Relaxed crystal structures

CoNiAlSi (P21), relaxed in PBE:
{"group": "P2_1", "cell": {"a": 4.506, "b": 4.524, "c": 4.543, "beta": 91.35}, "sites": [["Ni", "2a", 0.1375, 0.145, 0.8877], ["Co", "2a", 0.6559, 0.3587, 0.6001], ["Si", "2a", 0.835, 0.8458, 0.5921], ["Al", "2a", 0.3477, 0.6544, 0.904]]}

ZrTiNi2Si2 (Pmn21), relaxed in PBE:
{"group": "Pmn2_1", "cell": {"a": 3.746, "b": 6.333, "c": 7.169}, "sites": [["Zr", "2a", 0, 0.7661, 0.683], ["Ti", "2a", 0, 0.2727, 0.8168], ["Ni", "2a", 0, 0.895, 0.0605], ["Ni", "2a", 0, 0.3863, 0.4404], ["Si", "2a", 0, 0.5299, 0.1159], ["Si", "2a", 0, 0.0107, 0.3782]]}
